Relaxed structures from a DFT study of an O vacancy holding one H in amorphous In-Ga-Sn-Zn oxide (In:Ga:Sn:Zn = 2:1:1:2)

They can include metastable forms and reference structures, such as a clean host or a free molecule. Learned potentials proposed many of the starting structures, and made any amorphous part.

A periodic cell (Ga10HIn20O84Sn10Zn20, charge +1), relaxed in r2SCAN:
145
Lattice="12.0688 0 0 0 12.0688 0 0 0 12.0688" pbc="T T T"
O 3.502 8.96 0.018
O 4.726 1.756 0.319
In 0.955 11.885 0.299
O 5.564 4.304 0.471
O 5.491 11.173 0.699
O 9.525 1.95 0.849
O 2.408 4.193 0.784
Ga 0.612 8.071 0.818
O 0.444 1.855 0.865
O 7.541 8.911 0.853
O 10.839 11.7 0.883
O 0.942 9.868 1.046
O 8.907 4.565 1.234
Zn 5.92 7.823 1.262
O 3.988 6.427 1.408
O 2.934 11.674 1.443
O 9.915 9.012 1.827
O 11.935 6.734 1.875
Sn 3.014 9.607 1.872
Zn 1.667 2.886 1.968
In 10.801 4.993 2.08
Ga 5.197 5.164 2.092
Sn 10.912 1.241 2.187
O 6.764 6.203 2.182
In 5.179 1.81 2.323
In 2.035 5.867 2.305
O 1.97 7.978 2.45
Zn 11.476 10.447 2.388
Zn 8.522 3.184 2.519
Ga 8.253 9.352 2.55
O 4.931 9.004 2.595
Zn 5.638 10.846 2.624
O 0.419 0.082 2.819
O 7.554 10.996 2.849
O 7.208 1.871 3.002
O 0.662 4.314 2.966
O 3.002 2.153 3.101
Zn 10.876 7.86 3.109
O 10.579 3.016 3.154
O 5.264 3.697 3.214
In 2.353 0.195 3.623
O 4.768 0.197 3.616
O 9.867 6.314 3.616
Ga 8.013 0.425 3.815
O 9.842 0.376 3.76
O 3.352 5.181 3.82
O 2.623 10.209 3.775
O 7.638 8.34 3.943
Sn 7.815 6.285 3.991
O 11.63 9.374 4.055
O 8.145 4.237 4.252
Ga 3.592 3.403 4.374
Ga 12.038 3.518 4.513
In 1.558 8.618 4.597
Zn 6.513 3.194 4.738
In 5.339 8.423 4.675
O 0.917 6.626 4.775
O 5.968 6.415 4.859
O 0.276 1.805 5.083
Zn 11.151 6.349 5.32
O 7.127 0.421 5.427
O 3.458 7.795 5.436
Ga 5.171 0.279 5.464
Zn 10.623 0.987 5.502
O 4.809 2.406 5.465
O 1.993 3.648 5.559
O 5.485 10.325 5.553
O 2.648 0.384 5.705
O 10.97 4.477 5.696
In 2.625 5.791 5.693
Zn 10.836 9.924 5.762
O 8.463 6.194 6.033
Zn 7.33 10.554 6.023
Sn 9 4.123 6.232
O 9.262 2.123 6.317
O 8.997 9.786 6.407
O 10.983 7.93 6.482
O 6.887 3.914 6.613
O 11.376 11.585 6.605
Sn 1.617 1.895 6.663
O 1.488 9.2 6.732
Zn 8.942 7.875 6.805
In 6.139 5.892 6.915
Zn 2.3 10.967 6.94
O 4.126 5.044 7.168
O 4.913 0.547 7.304
O 5.613 7.875 7.436
In 3.553 8.141 7.533
Zn 8.226 1.054 7.581
In 5.139 2.729 7.653
O 1.876 6.587 7.684
O 11.988 2.154 7.861
Sn 0.316 7.923 7.923
O 2.934 2.649 8.042
O 7.317 11.292 7.958
O 1.601 0.237 8.189
O 9.449 4.503 8.226
O 3.685 10.212 8.24
Sn 11.633 0.247 8.462
O 7.047 2.165 8.611
O 8.297 8.178 8.644
Sn 5.44 11.193 8.616
Zn 11.05 3.59 8.743
In 2.599 4.718 8.672
H 10.818 9.734 8.683
In 8.939 10.17 8.716
O 9.657 0.203 8.895
O 7.019 5.811 8.878
Zn 7.682 3.993 9.042
O 11.073 6.853 9.035
Zn 9.068 6.464 9.309
Zn 2.918 1.094 9.475
In 6.286 7.732 9.498
O 0.968 8.96 9.528
O 0.641 4.516 9.577
O 3.8 7.859 9.645
O 5.005 3.157 9.866
O 6.088 9.808 9.963
O 4.862 0.346 10.111
In 2.806 9.667 10.181
Zn 11.384 9.693 10.385
O 11.781 11.683 10.437
O 10.685 2.497 10.505
O 3.423 5.237 10.49
In 6.496 1.926 10.668
In 11.958 6.221 10.77
O 2.424 2.34 10.864
O 9.147 9.966 10.939
O 2.554 11.592 10.936
O 7.921 3.66 10.972
O 7.767 0.409 11.212
In 9.849 0.486 11.194
In 0.582 3.167 11.259
O 8.733 6.741 11.281
Sn 3.926 3.579 11.549
Sn 3.7 6.948 11.494
O 5.767 7.066 11.478
O 11.206 8.165 11.631
In 7.109 10.566 11.637
Ga 9.581 3.493 11.809
O 1.611 6.94 11.78
Ga 4.111 -0.001 11.951
O 11.25 4.63 12.02
Zn 7.336 5.423 12.043
Ga 9.307 8.356 12.026

A periodic cell (Ga10HIn20O84Sn10Zn20, charge +1), relaxed in HSE06:
145
Lattice="12.0688 0 0 0 12.0688 0 0 0 12.0688" pbc="T T T"
O 3.457 8.961 0.026
O 4.716 1.761 0.341
In 0.956 11.864 0.328
O 5.622 4.319 0.42
O 5.486 11.168 0.675
O 0.463 1.85 0.847
O 9.547 1.919 0.825
Ga 0.616 8.053 0.817
O 7.532 8.922 0.838
O 2.578 4.201 0.892
O 10.863 11.699 0.886
O 0.938 9.847 1.074
O 8.938 4.541 1.215
Zn 5.918 7.815 1.257
O 4.038 6.453 1.404
O 2.936 11.65 1.457
O 9.903 9.014 1.817
Zn 1.687 2.889 1.942
O 11.942 6.728 1.875
Sn 3 9.593 1.884
Ga 5.237 5.156 2.03
In 10.822 4.992 2.062
Sn 10.925 1.245 2.172
O 6.782 6.206 2.198
In 5.155 1.82 2.345
In 2.091 5.857 2.324
Zn 11.487 10.452 2.413
Zn 8.537 3.197 2.539
O 1.984 7.953 2.464
Ga 8.243 9.356 2.53
O 4.916 9.017 2.597
Zn 5.637 10.853 2.599
O 0.428 0.1 2.813
O 7.555 11.002 2.825
O 7.195 1.885 2.985
O 0.679 4.319 2.956
O 2.986 2.139 3.128
O 10.597 3.024 3.114
Zn 10.87 7.859 3.087
O 5.231 3.718 3.18
In 2.35 0.184 3.639
O 4.773 0.197 3.622
O 9.867 6.311 3.596
O 9.838 0.409 3.732
Ga 8.01 0.437 3.774
O 2.594 10.198 3.774
O 3.334 5.189 3.885
O 7.641 8.348 3.922
Sn 7.827 6.308 4
O 11.627 9.359 4.066
O 8.131 4.256 4.248
Ga 3.562 3.406 4.386
Ga 12.049 3.53 4.504
In 1.554 8.607 4.611
Zn 6.479 3.26 4.724
In 5.315 8.417 4.654
O 0.907 6.637 4.825
O 6.002 6.451 4.896
O 0.252 1.825 5.091
Zn 11.129 6.35 5.327
Ga 5.226 0.24 5.449
O 7.154 0.389 5.397
Zn 10.607 1.002 5.498
O 4.809 2.436 5.457
O 3.459 7.795 5.463
O 5.502 10.299 5.536
O 1.971 3.644 5.581
O 2.581 0.384 5.715
O 10.952 4.47 5.671
In 2.604 5.794 5.731
Zn 10.847 9.91 5.789
O 8.511 6.199 6.011
Zn 7.345 10.535 6.016
Sn 8.99 4.134 6.218
O 9.242 2.141 6.313
O 9.004 9.771 6.423
O 10.999 7.924 6.518
O 6.888 3.947 6.61
O 11.356 11.595 6.614
Sn 1.591 1.894 6.666
O 1.49 9.19 6.745
Zn 8.958 7.866 6.83
In 6.111 5.894 6.937
Zn 2.279 10.972 6.966
O 4.114 5.03 7.187
O 4.923 0.532 7.269
O 5.587 7.854 7.488
Zn 8.222 1.058 7.585
In 5.117 2.716 7.633
In 3.545 8.155 7.551
O 1.88 6.581 7.709
O 11.979 2.14 7.863
Sn 0.332 7.91 7.939
O 2.922 2.642 8.035
O 7.304 11.287 7.952
O 1.579 0.242 8.213
O 9.446 4.505 8.202
O 3.686 10.223 8.255
Sn 11.617 0.241 8.466
O 7.015 2.171 8.584
Sn 5.433 11.202 8.614
Zn 11.048 3.599 8.707
In 2.61 4.705 8.697
O 8.301 8.184 8.661
H 10.801 9.748 8.669
In 8.928 10.175 8.711
O 9.647 0.198 8.896
O 7.027 5.821 8.876
Zn 7.68 3.996 9.018
O 11.099 6.844 9.059
Zn 9.077 6.475 9.326
Zn 2.903 1.113 9.491
In 6.3 7.739 9.503
O 0.957 8.985 9.517
O 0.645 4.501 9.57
O 3.738 7.88 9.656
O 4.998 3.139 9.87
O 6.096 9.819 9.945
O 4.851 0.347 10.102
In 2.785 9.685 10.19
Zn 11.369 9.687 10.384
O 11.766 11.686 10.434
O 10.674 2.478 10.48
O 3.429 5.239 10.507
In 6.503 1.921 10.64
In 11.975 6.196 10.781
O 2.422 2.393 10.869
O 7.946 3.631 10.942
O 9.144 9.97 10.938
O 2.544 11.604 10.96
O 7.761 0.405 11.199
In 9.844 0.457 11.197
In 0.536 3.1 11.197
O 8.736 6.748 11.293
Sn 3.693 6.964 11.488
O 5.739 7.109 11.452
Sn 3.954 3.588 11.555
O 11.211 8.152 11.633
In 7.099 10.566 11.621
Ga 9.588 3.461 11.803
O 1.612 6.918 11.787
Ga 4.107 0.007 11.963
O 11.28 4.595 12.008
Zn 7.386 5.396 12.028
Ga 9.313 8.365 12.03

A periodic cell (Ga10In20O85Sn10Zn20), relaxed in r2SCAN:
145
Lattice="12.0688 0 0 0 12.0688 0 0 0 12.0688" pbc="T T T"
O 3.537 8.937 0.043
O 4.742 1.759 0.315
In 0.976 11.891 0.317
O 5.606 4.31 0.425
O 5.514 11.167 0.689
O 0.438 1.871 0.832
O 9.524 1.958 0.825
Ga 0.639 8.041 0.839
O 7.539 8.91 0.844
O 2.618 4.195 0.914
O 10.816 11.697 0.891
O 0.958 9.855 1.03
O 8.926 4.579 1.213
Zn 5.915 7.826 1.275
O 4.053 6.467 1.438
O 2.955 11.675 1.447
O 9.914 9.003 1.814
Zn 1.677 2.887 1.916
O 11.945 6.733 1.905
Sn 3.025 9.611 1.887
Ga 5.235 5.15 2.043
In 10.826 4.99 2.055
Sn 10.904 1.253 2.164
O 6.791 6.201 2.17
In 5.146 1.826 2.331
In 2.08 5.871 2.335
Zn 11.468 10.442 2.359
Zn 8.53 3.197 2.5
O 1.988 7.98 2.457
Ga 8.253 9.351 2.535
O 4.935 9.021 2.621
Zn 5.646 10.856 2.619
O 0.431 0.09 2.763
O 7.562 11.001 2.836
O 0.691 4.308 2.938
O 7.195 1.889 2.967
O 2.98 2.157 3.117
O 10.59 3.033 3.129
Zn 10.867 7.85 3.118
O 5.241 3.717 3.199
In 2.33 0.205 3.632
O 4.762 0.201 3.607
O 9.865 6.299 3.609
O 9.828 0.412 3.729
Ga 8.001 0.446 3.784
O 2.603 10.22 3.784
O 3.337 5.192 3.894
O 7.643 8.346 3.934
Sn 7.819 6.293 3.977
O 11.634 9.376 4.022
O 8.133 4.234 4.237
Ga 3.556 3.414 4.392
Ga 0.021 3.537 4.506
In 1.543 8.625 4.615
Zn 6.493 3.214 4.723
O 0.91 6.625 4.728
In 5.329 8.428 4.711
O 5.971 6.423 4.846
O 0.291 1.808 5.037
Zn 11.171 6.341 5.346
O 7.113 0.439 5.393
O 3.44 7.801 5.44
Ga 5.165 0.296 5.454
Zn 10.612 1.04 5.47
O 4.794 2.422 5.456
O 1.945 3.652 5.594
O 5.476 10.345 5.556
O 2.667 0.403 5.702
O 10.975 4.464 5.677
In 2.57 5.807 5.735
Zn 10.815 9.938 5.724
O 8.455 6.192 6.021
Zn 7.33 10.587 6.009
Sn 8.992 4.132 6.206
O 9.247 2.136 6.31
O 10.986 7.928 6.439
O 8.981 9.788 6.365
O 11.414 11.625 6.424
O 6.872 3.921 6.602
Sn 1.564 1.855 6.685
Zn 8.956 7.882 6.764
O 1.522 9.228 6.754
In 6.125 5.894 6.901
Zn 2.406 10.964 6.915
O 4.114 5.026 7.18
O 4.918 0.557 7.298
O 5.582 7.872 7.402
Zn 8.28 1.058 7.628
In 3.503 8.111 7.557
In 5.119 2.735 7.652
O 1.832 6.63 7.696
O 11.955 1.99 7.88
O 7.341 11.296 7.949
Sn 0.217 8.141 7.991
O 2.899 2.626 8.05
O 1.623 0.153 8.187
O 9.457 4.488 8.195
O 3.735 10.195 8.244
Sn 11.65 12.014 8.39
O 11.132 9.885 8.535
O 7.053 2.172 8.6
O 8.297 8.18 8.608
Sn 5.471 11.207 8.609
Zn 11.006 3.46 8.659
In 2.561 4.73 8.653
In 8.981 10.146 8.7
O 9.683 0.171 8.881
O 7.022 5.823 8.861
Zn 7.688 4.006 9.016
O 11.069 6.889 9.044
Zn 9.095 6.493 9.3
Zn 2.88 1.08 9.484
O 0.609 4.475 9.518
In 6.272 7.736 9.477
O 3.897 7.834 9.66
O 1.132 8.782 9.703
O 5.005 3.153 9.855
O 6.084 9.81 9.964
O 4.889 0.355 10.106
In 2.916 9.668 10.203
O 10.618 2.498 10.472
O 3.39 5.224 10.488
Zn 11.568 9.707 10.503
O 11.837 11.718 10.495
In 6.514 1.935 10.659
In 12.024 6.218 10.723
O 2.407 2.349 10.884
O 7.92 3.677 10.947
O 9.158 9.955 10.918
O 2.593 11.593 10.943
O 7.785 0.411 11.19
In 9.875 0.47 11.157
In 0.507 3.089 11.153
O 8.744 6.755 11.263
Sn 3.939 3.575 11.54
Sn 3.723 6.924 11.506
O 5.797 7.045 11.479
In 7.137 10.564 11.621
O 11.238 8.144 11.652
Ga 9.572 3.508 11.795
Ga 4.142 0.003 11.948
O 1.644 6.852 11.864
O 11.288 4.619 11.988
Zn 7.334 5.456 11.995
Ga 9.334 8.36 12.009

A periodic cell (Ga10In20O85Sn10Zn20), relaxed in HSE06:
145
Lattice="12.0688 0 0 0 12.0688 0 0 0 12.0688" pbc="T T T"
O 3.514 8.93 0.05
O 4.724 1.76 0.337
In 0.975 11.878 0.325
O 5.62 4.31 0.403
O 5.516 11.165 0.67
O 0.457 1.863 0.825
O 9.548 1.937 0.804
Ga 0.646 8.03 0.829
O 7.532 8.925 0.83
O 2.671 4.191 0.944
O 10.841 11.7 0.891
O 0.958 9.844 1.042
O 8.941 4.561 1.2
Zn 5.921 7.82 1.27
O 4.059 6.46 1.429
O 2.957 11.651 1.456
O 9.906 9.008 1.802
Zn 1.692 2.889 1.913
O 11.95 6.729 1.895
Sn 3.012 9.599 1.889
In 10.833 4.996 2.038
Ga 5.247 5.142 2.015
Sn 10.918 1.257 2.15
O 6.788 6.199 2.189
In 5.136 1.836 2.347
In 2.104 5.863 2.357
Zn 11.487 10.449 2.378
Zn 8.538 3.208 2.519
O 1.995 7.963 2.457
Ga 8.247 9.353 2.517
O 4.921 9.026 2.618
Zn 5.646 10.858 2.597
O 0.437 0.106 2.769
O 7.563 10.999 2.823
O 7.189 1.893 2.944
O 0.697 4.314 2.935
O 2.974 2.145 3.138
O 10.602 3.04 3.093
Zn 10.862 7.851 3.091
O 5.224 3.726 3.186
In 2.331 0.194 3.642
O 4.77 0.203 3.612
O 9.862 6.3 3.588
O 9.826 0.442 3.704
Ga 8.002 0.453 3.748
O 2.582 10.209 3.776
O 3.326 5.187 3.928
O 7.65 8.344 3.91
Sn 7.828 6.307 3.985
O 11.634 9.363 4.028
O 8.123 4.25 4.24
Ga 3.534 3.407 4.412
Ga 0.008 3.544 4.493
In 1.541 8.617 4.623
Zn 6.465 3.274 4.728
O 0.913 6.631 4.749
In 5.306 8.421 4.689
O 5.998 6.454 4.879
O 0.269 1.832 5.048
Zn 11.164 6.343 5.346
Ga 5.221 0.259 5.44
O 7.14 0.411 5.368
Zn 10.6 1.049 5.466
O 4.799 2.441 5.463
O 3.44 7.803 5.458
O 5.499 10.32 5.533
O 1.941 3.648 5.609
O 2.604 0.405 5.708
O 10.956 4.464 5.655
Zn 10.829 9.93 5.745
In 2.56 5.81 5.754
O 8.49 6.194 6.004
Zn 7.346 10.571 6.009
Sn 8.986 4.141 6.203
O 9.231 2.152 6.308
O 8.991 9.775 6.378
O 11.389 11.634 6.437
O 11.002 7.921 6.46
O 6.874 3.951 6.609
Sn 1.544 1.859 6.683
Zn 8.972 7.873 6.784
O 1.517 9.223 6.757
In 6.101 5.897 6.922
Zn 2.391 10.97 6.938
O 4.098 5.031 7.193
O 4.927 0.531 7.269
O 5.558 7.854 7.445
Zn 8.281 1.064 7.635
In 5.101 2.71 7.645
In 3.494 8.112 7.574
O 1.835 6.634 7.709
O 11.955 1.982 7.879
O 2.892 2.622 8.041
Sn 0.225 8.142 8
O 7.332 11.288 7.95
O 1.604 0.154 8.205
O 9.457 4.479 8.181
O 3.739 10.196 8.258
Sn 11.642 12.013 8.393
O 11.129 9.888 8.532
O 7.029 2.176 8.582
O 8.296 8.19 8.618
Sn 5.468 11.207 8.611
Zn 11.007 3.458 8.654
In 2.569 4.726 8.669
In 8.983 10.149 8.694
O 9.683 0.166 8.884
O 7.024 5.835 8.864
Zn 7.686 4.013 8.999
O 11.087 6.894 9.06
Zn 9.098 6.519 9.323
Zn 2.861 1.088 9.494
O 0.621 4.472 9.524
In 6.267 7.74 9.485
O 3.874 7.843 9.676
O 1.135 8.812 9.689
O 4.998 3.131 9.862
O 6.09 9.814 9.955
O 4.889 0.35 10.1
In 2.913 9.671 10.214
O 10.627 2.494 10.469
O 3.402 5.22 10.497
Zn 11.566 9.707 10.495
O 11.829 11.723 10.494
In 6.521 1.93 10.636
In 12.029 6.206 10.726
O 2.404 2.377 10.881
O 7.931 3.659 10.929
O 9.153 9.959 10.913
O 2.595 11.592 10.96
In 0.498 3.076 11.145
O 7.788 0.413 11.18
In 9.879 0.462 11.16
O 8.748 6.764 11.279
Sn 3.948 3.572 11.542
Sn 3.718 6.925 11.506
O 5.78 7.055 11.47
In 7.134 10.57 11.604
O 11.242 8.143 11.651
Ga 9.575 3.488 11.791
O 1.642 6.853 11.841
Ga 4.141 0.008 11.958
O 11.298 4.61 11.979
Zn 7.352 5.441 11.983
Ga 9.341 8.374 12.008

A periodic cell (Ga10HIn20O84Sn10Zn20, charge -1), relaxed in r2SCAN:
145
Lattice="12.0688 0 0 0 12.0688 0 0 0 12.0688" pbc="T T T"
O 3.519 9.034 0.043
O 4.765 1.687 0.28
In 0.923 11.893 0.274
O 5.577 4.339 0.483
O 10.837 11.816 0.739
O 9.56 2.092 0.766
Ga 0.515 8.128 0.818
O 7.75 8.865 0.809
O 5.49 11.117 0.792
O 0.507 1.935 0.928
O 8.857 4.685 1.14
O 3.064 4.187 1.185
Zn 6.168 7.806 1.377
O 2.859 11.586 1.406
O 3.815 6.632 1.557
Zn 1.773 3.009 1.86
Sn 3.235 9.62 1.917
In 10.784 5.078 2.008
O 11.997 6.783 2.049
Sn 10.938 1.311 2.068
Ga 4.858 5.095 2.09
O 6.545 6.072 2.229
In 5.196 1.775 2.28
O 1.706 8.42 2.31
Zn 8.484 3.259 2.387
O 10.071 9.285 2.389
In 1.95 6.097 2.562
O 5.022 8.978 2.626
Zn 5.762 10.801 2.741
O 0.427 12.048 2.741
O 7.27 1.85 2.822
O 0.71 4.355 2.89
Zn 11.289 10.62 2.94
O 7.644 10.996 2.905
O 2.974 2.089 3.092
O 10.587 3.061 3.085
O 5.261 3.608 3.226
O 9.682 6.38 3.351
Zn 10.954 7.811 3.382
Ga 8.567 9.489 3.374
In 2.361 0.168 3.612
O 4.82 0.189 3.6
O 9.924 0.396 3.678
O 7.337 8.222 3.742
Ga 8.067 0.504 3.758
O 3.451 5.164 3.812
O 2.829 10.221 3.848
Sn 7.725 6.23 3.904
O 8.14 4.201 4.183
Ga 3.607 3.326 4.343
Ga 12.049 3.532 4.374
O 11.779 9.288 4.426
O 1.186 6.635 4.631
In 5.368 8.398 4.729
Zn 6.501 3.216 4.755
In 1.704 8.721 4.762
O 0.341 1.842 4.966
O 5.947 6.359 4.957
O 8.944 9.68 5.293
O 7.174 0.509 5.375
Ga 5.198 0.305 5.463
Zn 10.655 1.144 5.455
O 4.837 2.34 5.481
O 3.529 7.797 5.5
O 5.545 10.338 5.522
O 2.09 3.641 5.551
O 11.033 4.536 5.568
O 2.671 0.388 5.69
In 2.876 5.742 5.751
Zn 11.705 6.301 5.77
O 8.53 6.277 5.923
Zn 10.837 10.117 5.898
Zn 7.399 10.64 5.931
Sn 9.022 4.202 6.114
O 9.277 2.193 6.258
Sn 1.618 1.897 6.638
O 6.965 3.925 6.576
Zn 8.972 8.015 6.619
O 11.313 11.798 6.577
O 1.601 9.221 6.856
In 6.16 5.884 6.974
Zn 2.466 10.992 7.008
O 4.283 4.83 7.225
O 4.982 0.473 7.327
O 10.443 9.123 7.541
Zn 8.32 1.057 7.561
O 2.022 6.408 7.631
O 5.468 7.792 7.616
In 5.133 2.707 7.656
In 3.419 8.135 7.687
O 11.983 2.17 7.792
Sn 0.018 7.814 7.802
O 7.425 11.182 7.819
O 1.641 0.271 8.136
O 2.919 2.611 8.066
O 9.421 4.524 8.084
O 8.157 8.15 8.416
O 3.715 10.207 8.379
Sn 11.691 0.223 8.517
O 7.067 2.095 8.576
Zn 11.058 3.678 8.58
Sn 5.52 11.095 8.636
In 2.653 4.671 8.727
In 8.922 10.076 8.825
O 9.665 0.136 8.944
O 6.995 5.728 8.889
Zn 7.732 3.914 8.991
Zn 8.98 6.419 9.112
O 10.907 6.703 9.114
H 11.713 10.632 9.277
Zn 2.784 1.148 9.536
O 0.641 4.445 9.537
O 0.774 8.547 9.519
In 6.31 7.67 9.593
O 4.989 3.077 9.849
O 3.609 7.912 9.784
O 6.414 9.794 9.963
O 5.062 0.226 10.173
O 10.358 2.772 10.296
In 2.448 9.614 10.326
O 12.046 0.757 10.52
In 6.51 1.838 10.643
O 3.414 5.25 10.571
Zn 11.406 9.45 10.607
In 12.021 6.136 10.738
O 9.416 9.772 10.829
O 2.397 2.466 10.93
O 7.783 3.614 10.944
O 2.604 11.659 10.87
In 0.352 2.872 11.03
O 8.404 6.68 11.041
In 9.879 0.696 11.112
O 7.833 0.339 11.255
Sn 3.989 3.567 11.553
Sn 3.629 6.99 11.602
O 5.683 7.102 11.564
Ga 9.492 3.654 11.732
In 7.185 10.546 11.8
O 1.546 6.898 11.882
O 10.977 7.809 11.852
Ga 9.136 8.146 11.853
Ga 4.163 11.986 11.907
O 11.303 4.564 12.026
Zn 7.145 5.381 11.982
O 0.762 9.796 11.976

A periodic cell (Ga10HIn20O84Sn10Zn20, charge -1), relaxed in HSE06:
145
Lattice="12.0688 0 0 0 12.0688 0 0 0 12.0688" pbc="T T T"
O 3.495 9.018 0.057
O 4.775 1.672 0.299
In 0.931 11.899 0.268
O 5.601 4.337 0.462
O 10.871 11.831 0.721
O 9.57 2.073 0.758
Ga 0.523 8.112 0.811
O 7.739 8.896 0.781
O 5.464 11.09 0.81
O 0.514 1.938 0.936
O 8.843 4.671 1.1
O 3.144 4.111 1.204
Zn 6.172 7.805 1.367
O 2.839 11.573 1.409
O 3.758 6.586 1.542
Zn 1.791 3.007 1.878
Sn 3.216 9.618 1.915
In 10.767 5.098 1.972
Sn 10.944 1.312 2.055
Ga 4.846 5.071 2.061
O 12.014 6.767 2.051
In 5.189 1.782 2.295
O 6.505 6.081 2.26
O 1.697 8.42 2.301
Zn 8.474 3.271 2.387
O 10.079 9.317 2.406
In 1.946 6.114 2.626
O 4.99 8.968 2.624
O 0.419 0.005 2.766
O 7.263 1.851 2.803
Zn 5.752 10.788 2.761
O 0.724 4.363 2.885
O 7.634 11 2.924
O 10.588 3.087 3.036
Zn 11.322 10.619 2.969
O 2.977 2.074 3.12
O 5.254 3.607 3.237
O 9.65 6.407 3.257
Zn 10.954 7.816 3.351
Ga 8.564 9.496 3.367
In 2.359 0.162 3.622
O 4.832 0.199 3.615
O 9.915 0.439 3.653
Ga 8.063 0.517 3.738
O 7.332 8.228 3.708
O 3.452 5.159 3.843
O 2.805 10.216 3.84
Sn 7.732 6.247 3.897
O 8.143 4.228 4.168
Ga 12.001 3.551 4.331
Ga 3.612 3.313 4.361
O 11.794 9.269 4.441
O 1.213 6.652 4.658
In 5.363 8.387 4.699
Zn 6.495 3.28 4.777
In 1.721 8.726 4.803
O 0.32 1.896 4.97
O 6.002 6.399 5.015
O 8.945 9.669 5.28
O 7.209 0.5 5.38
Zn 10.644 1.174 5.441
Ga 5.251 0.31 5.462
O 4.869 2.334 5.501
O 11.036 4.567 5.539
O 3.555 7.791 5.528
O 5.567 10.32 5.474
O 2.142 3.627 5.585
O 2.617 0.401 5.69
In 2.906 5.731 5.773
Zn 11.776 6.286 5.84
O 8.628 6.298 5.859
Zn 10.834 10.123 5.888
Zn 7.404 10.626 5.924
Sn 9.037 4.244 6.098
O 9.274 2.239 6.242
Sn 1.597 1.908 6.628
O 7.014 3.982 6.572
Zn 8.969 8.031 6.597
O 11.257 11.817 6.563
O 1.634 9.23 6.869
In 6.127 5.876 7.018
Zn 2.504 11.009 7.033
O 4.976 0.433 7.322
O 4.304 4.777 7.252
Zn 8.3 1.068 7.514
O 10.439 9.15 7.54
O 2.063 6.368 7.627
In 5.077 2.667 7.676
O 5.442 7.74 7.725
In 3.415 8.126 7.72
O 11.975 2.158 7.781
Sn 12.062 7.866 7.827
O 7.415 11.162 7.813
O 1.609 0.27 8.119
O 2.879 2.608 8.085
O 9.448 4.537 8.068
O 8.171 8.152 8.388
O 3.744 10.196 8.396
Sn 11.665 0.219 8.494
O 7.034 2.091 8.534
Zn 11.06 3.658 8.587
Sn 5.533 11.074 8.649
In 2.647 4.665 8.748
In 8.914 10.079 8.821
O 9.651 0.146 8.944
Zn 7.742 3.896 8.938
O 7.025 5.715 8.89
Zn 8.996 6.419 9.089
O 10.914 6.739 9.144
H 11.702 10.655 9.225
O 0.743 8.633 9.503
Zn 2.636 1.163 9.555
O 0.634 4.439 9.555
In 6.386 7.644 9.636
O 3.486 7.901 9.805
O 4.983 3.015 9.862
O 6.455 9.77 9.953
O 5.167 0.158 10.224
O 10.373 2.751 10.302
In 2.428 9.618 10.355
O 0.003 0.76 10.503
In 6.542 1.815 10.613
O 3.427 5.224 10.585
Zn 11.396 9.448 10.634
In 12 6.119 10.745
O 9.438 9.77 10.801
O 7.798 3.584 10.899
O 2.628 11.663 10.871
O 2.384 2.484 10.954
In 0.344 2.872 11.049
O 8.346 6.74 11.008
In 9.897 0.678 11.105
O 7.857 0.335 11.274
Sn 4.015 3.541 11.553
Sn 3.602 6.98 11.598
O 5.641 7.115 11.561
Ga 9.484 3.616 11.725
O 1.52 6.898 11.842
Ga 9.125 8.173 11.84
In 7.136 10.567 11.787
Zn 7.161 5.356 11.949
O 10.955 7.795 11.884
Ga 4.177 11.99 11.91
O 11.286 4.559 12.02
O 0.76 9.8 11.984
